Relaxed surfaces of HgBeTe2 (I-42d)

Miller indices refer to the conventional cell with roughly a = 6.1 Å, c = 11.9 Å. A slab's termination, or an adsorbate's site, needn't be the most stable one. Unless it was free, the lattice is the bulk crystal's, which may come from another functional.

A (101) slab (12 Be, 12 Hg and 24 Te atoms), relaxed in r2SCAN+rVV10 with the first 22 atoms held:
48
Lattice="7.3231 0 0 -2.1983 11.1289 0 0 0 30.5737" pbc="T T F"
Hg 4.761 1.18 11.888
Hg 0 6.744 11.888
Te 3.704 3.704 12.568
Te -1.057 9.268 12.568
Hg 1.099 2.866 13.248
Hg 3.662 8.431 13.248
Te -0.224 5.162 14.21
Te 2.338 10.726 14.21
Be 4.761 4.552 14.607
Be 0 10.117 14.607
Te 0.875 0.932 15.287
Te 3.437 6.497 15.287
Be 5.86 0.674 15.967
Be 1.099 6.238 15.967
Te 4.803 2.847 16.363
Te 0.042 8.411 16.363
Hg 2.198 2.36 17.326
Hg 4.761 7.924 17.326
Te 1.141 4.884 18.006
Te 3.704 10.448 18.006
Hg 5.86 4.046 18.686
Hg 1.099 9.61 18.686
Te 1.941 7.663 7.034
Hg -0.504 8.032 7.965
Te 2.34 4.343 8.516
Te 4.902 9.811 8.601
Hg 3.145 1.847 8.845
Be 2.792 8.671 8.996
Be 0.305 3.77 9.68
Te 5.99 5.466 9.704
Te 1.326 10.593 9.945
Be 3.707 5.079 10.509
Be -1.114 10.559 10.499
Te 0.064 1.709 10.888
Te 2.651 7.22 10.973
Te 1.925 0.758 19.63
Te 4.549 6.412 19.655
Be 6.887 0.186 20.091
Be 2.238 5.671 20.062
Te 0.742 7.589 20.658
Te 5.611 2.16 20.818
Be 3.233 2.285 20.857
Be 5.721 7.51 21.605
Te 2.336 4.15 21.954
Hg 2.717 8.773 21.959
Te 5.091 9.89 22.067
Hg -0.4 4.325 22.379
Te 5.528 6.269 23.577
